Relaxed structures: Fm-3m Pt(100) on P63/mmc Ti3SiC2(10-12)

15 cells of Pt(100) on 2 of Ti3SiC2(10-12), with [01-3] along [1-210]; the film is strained by −1.3% and −1.5% in the plane and +2.2% along its normal. The learned potential PET-MAD placed the film on the substrate, for up to three pairs of terminations. DFT then relaxed up to 6 Å on each side of the interface, with the rest of the substrate held and the rest of the film rigid, and the same atoms of each slab alone.

The interface (C40Pt90Si20Ti60), relaxed in r2SCAN+rVV10:
210
Lattice="6.1323 0 0 0 18.4322 0 0 0 38.4" pbc="T T F"
C 1.533 4.423 7.377
C 4.599 4.423 7.377
Ti 0 12.729 7.61
Ti 3.067 12.729 7.61
Si 1.535 10.595 7.684
Si 4.601 10.595 7.684
C 1.532 14.018 7.934
C 4.599 14.018 7.934
Ti 0.002 3.592 8.229
Ti 3.068 3.592 8.229
Ti 1.533 6.002 8.552
Ti 4.599 6.002 8.552
Ti 0 15.428 8.589
Ti 3.066 15.428 8.589
Ti 3.066 8.723 8.702
Ti 6.132 8.723 8.702
C 1.533 16.902 8.914
C 4.599 16.902 8.914
Ti 3.065 18.169 9.482
Ti 6.131 18.169 9.482
C 0 5.159 9.708
C 3.066 5.159 9.708
Si 1.53 1.938 9.806
Si 4.596 1.938 9.806
C 1.532 7.865 9.752
C 4.599 7.865 9.752
Si 3.064 11.167 9.771
Si 6.13 11.167 9.771
Ti 1.532 13.355 10.035
Ti 4.599 13.355 10.035
C 3.066 14.691 10.543
C 6.132 14.691 10.543
Ti 1.533 4.367 10.915
Ti 4.599 4.367 10.915
Ti 3.065 6.92 10.994
Ti 6.131 6.92 10.994
Ti 1.532 16.157 11.046
Ti 4.599 16.157 11.046
Ti 1.532 9.455 11.172
Ti 4.598 9.455 11.172
C 0 17.638 11.495
C 3.066 17.638 11.495
Ti 1.533 0.505 12.047
Ti 4.599 0.505 12.047
C 1.533 5.949 12.243
C 4.599 5.949 12.243
Si 3.061 2.693 12.303
Si 6.127 2.693 12.303
C 0 8.655 12.342
C 3.066 8.655 12.342
Si 1.532 11.909 12.271
Si 4.598 11.909 12.271
Ti 0.001 14.106 12.546
Ti 3.067 14.106 12.546
C 1.533 15.421 13.077
C 4.599 15.421 13.077
Ti 0 5.144 13.397
Ti 3.066 5.144 13.397
Ti 1.533 7.686 13.556
Ti 4.599 7.686 13.556
Ti 0 16.902 13.556
Ti 3.066 16.902 13.556
Ti 0 10.229 13.716
Ti 3.066 10.229 13.716
C 1.533 18.383 14.035
C 4.599 18.383 14.035
Ti 0.004 1.264 14.556
Ti 3.066 1.262 14.556
Si 4.599 3.428 14.718
Si 1.529 3.448 14.787
C 0.007 6.711 14.768
C 3.065 6.713 14.769
Si 3.065 12.669 14.795
Si 6.113 12.676 14.815
C 1.531 9.443 14.877
C 4.598 9.442 14.88
Ti 1.534 14.848 15.124
Ti 4.593 14.852 15.124
C 3.067 16.178 15.618
C 6.131 16.177 15.601
Ti 1.535 5.9 15.947
Ti 4.608 5.915 15.938
Ti 3.064 8.454 16.081
Ti 6.131 8.452 16.083
Ti 1.54 17.674 16.066
Ti 4.598 17.675 16.066
Ti 1.522 11.043 16.282
Ti 4.581 11.039 16.285
C 0.014 0.725 16.558
C 3.071 0.72 16.571
Ti 4.612 2.028 17.082
Ti 1.546 2.051 17.098
Si 3.144 4.192 17.303
C 1.538 7.485 17.276
C 4.611 7.489 17.294
Si 6.069 4.215 17.381
C 3.053 10.171 17.436
C 6.11 10.154 17.422
Si 1.556 13.501 17.647
Ti 0.002 15.748 17.626
Si 4.542 13.514 17.707
Ti 3.065 15.735 17.666
C 1.537 17.028 18.084
C 4.606 17.023 18.121
Ti 3.091 6.627 18.456
Ti 0.035 6.666 18.513
Ti 1.527 9.182 18.517
Ti 4.57 9.185 18.538
Ti 0.012 18.425 18.584
Ti 3.081 18.423 18.596
Ti 6.089 11.62 18.888
Ti 3.02 11.662 18.922
C 1.542 1.417 19.041
C 4.633 1.431 19.043
Si 1.625 4.702 19.248
Pt 0.031 14.103 19.501
Si 4.663 4.85 19.584
Ti 3.123 2.619 19.737
Ti 0.029 2.701 19.665
Pt 2.955 14.15 19.698
C 1.453 10.735 20.048
C 4.598 10.809 20.093
Pt 1.504 16.411 20.081
Pt 4.589 16.446 20.131
Pt 1.776 7.466 20.59
Pt 4.468 7.295 20.705
Pt 6.066 9.496 20.755
Pt 3.034 9.782 20.834
Pt 1.474 0.505 20.862
Pt 4.692 0.626 20.957
Pt 0.274 5.419 21.047
Pt 4.579 12.597 21.065
Pt 3.016 4.881 21.208
Pt 1.315 12.357 21.173
Pt 5.108 3.178 21.932
Pt 2.721 2.341 22.275
Pt 3.945 14.965 22.285
Pt 1.501 16.05 22.689
Pt 5.235 17.266 22.823
Pt 0.18 7.757 22.943
Pt 3.9 8.872 23.111
Pt 1.481 10.194 23.086
Pt 0.166 13.824 23.054
Pt 2.779 18.335 23.089
Pt 0.282 1.337 23.178
Pt 2.543 6.565 23.183
Pt 5.152 11.274 23.203
Pt 2.787 12.706 23.242
Pt 1.226 4.098 23.278
Pt 4.936 5.393 23.286
Pt 4.466 0.819 25.018
Pt 5.709 15.654 24.961
Pt 2.068 2.092 25.092
Pt 5.596 3.282 25.107
Pt 3.195 4.561 25.119
Pt 1.993 8.336 25.102
Pt 5.721 9.503 25.116
Pt 3.273 10.754 25.134
Pt 0.826 11.993 25.123
Pt 4.514 13.269 25.136
Pt 2.01 14.48 25.07
Pt 3.303 16.765 25.071
Pt 0.825 18.007 25.075
Pt 0.74 5.889 25.156
Pt 4.431 7.11 25.169
Pt 2.627 0.293 27.101
Pt 0.174 1.522 27.101
Pt 3.853 2.75 27.101
Pt 1.401 3.979 27.101
Pt 5.08 5.208 27.101
Pt 2.627 6.437 27.101
Pt 0.174 7.666 27.101
Pt 3.853 8.894 27.101
Pt 1.401 10.123 27.101
Pt 5.08 11.352 27.101
Pt 2.627 12.581 27.101
Pt 0.174 13.81 27.101
Pt 3.853 15.039 27.101
Pt 1.401 16.267 27.101
Pt 5.08 17.496 27.101
Pt 4.467 0.907 29.102
Pt 2.014 2.136 29.102
Pt 5.693 3.365 29.102
Pt 3.24 4.593 29.102
Pt 0.787 5.822 29.102
Pt 4.467 7.051 29.102
Pt 2.014 8.28 29.102
Pt 5.693 9.509 29.102
Pt 3.24 10.738 29.102
Pt 0.787 11.966 29.102
Pt 4.467 13.195 29.102
Pt 2.014 14.424 29.102
Pt 5.693 15.653 29.102
Pt 3.24 16.882 29.102
Pt 0.787 18.11 29.102
Pt 2.627 0.294 31.054
Pt 0.174 1.523 31.054
Pt 3.854 2.751 31.054
Pt 1.401 3.98 31.054
Pt 5.08 5.209 31.054
Pt 2.627 6.438 31.054
Pt 0.174 7.667 31.054
Pt 3.854 8.895 31.054
Pt 1.401 10.124 31.054
Pt 5.08 11.353 31.054
Pt 2.627 12.582 31.054
Pt 0.174 13.811 31.054
Pt 3.854 15.04 31.054
Pt 1.401 16.268 31.054
Pt 5.08 17.497 31.054

The strained slab of Fm-3m Pt(100) alone (Pt90), relaxed in r2SCAN+rVV10:
90
Lattice="6.1323 0 0 0 18.4322 0 0 0 23.04" pbc="T T F"
Pt 4.462 0.934 6.586
Pt 2.009 2.163 6.586
Pt 5.688 3.392 6.586
Pt 3.235 4.621 6.587
Pt 0.782 5.85 6.587
Pt 4.462 7.079 6.586
Pt 2.009 8.308 6.587
Pt 5.688 9.536 6.587
Pt 3.235 10.765 6.587
Pt 0.782 11.994 6.586
Pt 4.462 13.223 6.586
Pt 2.009 14.452 6.586
Pt 5.688 15.681 6.586
Pt 3.235 16.909 6.586
Pt 0.783 18.138 6.586
Pt 2.622 0.319 8.534
Pt 0.169 1.548 8.534
Pt 3.849 2.777 8.534
Pt 1.396 4.006 8.534
Pt 5.075 5.235 8.534
Pt 2.622 6.463 8.534
Pt 0.169 7.692 8.534
Pt 3.848 8.921 8.534
Pt 1.395 10.15 8.534
Pt 5.075 11.379 8.534
Pt 2.622 12.608 8.534
Pt 0.169 13.836 8.534
Pt 3.848 15.065 8.534
Pt 1.395 16.294 8.534
Pt 5.075 17.523 8.534
Pt 4.461 0.932 10.519
Pt 2.008 2.161 10.519
Pt 5.688 3.39 10.519
Pt 3.235 4.619 10.519
Pt 0.782 5.847 10.519
Pt 4.461 7.076 10.519
Pt 2.009 8.305 10.519
Pt 5.688 9.534 10.519
Pt 3.235 10.763 10.519
Pt 0.782 11.992 10.519
Pt 4.461 13.22 10.519
Pt 2.008 14.449 10.519
Pt 5.688 15.678 10.519
Pt 3.235 16.907 10.519
Pt 0.782 18.135 10.519
Pt 2.622 0.316 12.517
Pt 0.169 1.545 12.517
Pt 3.848 2.774 12.517
Pt 1.395 4.003 12.517
Pt 5.074 5.232 12.517
Pt 2.622 6.461 12.517
Pt 0.169 7.689 12.517
Pt 3.848 8.918 12.517
Pt 1.395 10.147 12.517
Pt 5.074 11.376 12.517
Pt 2.622 12.604 12.517
Pt 0.169 13.833 12.517
Pt 3.848 15.062 12.517
Pt 1.395 16.291 12.517
Pt 5.074 17.52 12.517
Pt 4.461 0.931 14.518
Pt 2.008 2.159 14.518
Pt 5.688 3.388 14.518
Pt 3.235 4.617 14.518
Pt 0.782 5.846 14.518
Pt 4.461 7.075 14.518
Pt 2.008 8.304 14.518
Pt 5.688 9.532 14.518
Pt 3.235 10.761 14.518
Pt 0.782 11.99 14.518
Pt 4.461 13.219 14.518
Pt 2.008 14.448 14.518
Pt 5.688 15.677 14.518
Pt 3.235 16.905 14.518
Pt 0.782 18.134 14.518
Pt 2.622 0.317 16.471
Pt 0.169 1.546 16.471
Pt 3.848 2.775 16.471
Pt 1.395 4.004 16.471
Pt 5.075 5.233 16.471
Pt 2.622 6.462 16.471
Pt 0.169 7.69 16.471
Pt 3.848 8.919 16.471
Pt 1.395 10.148 16.471
Pt 5.075 11.377 16.471
Pt 2.622 12.606 16.471
Pt 0.169 13.834 16.471
Pt 3.848 15.063 16.471
Pt 1.395 16.292 16.471
Pt 5.075 17.521 16.471
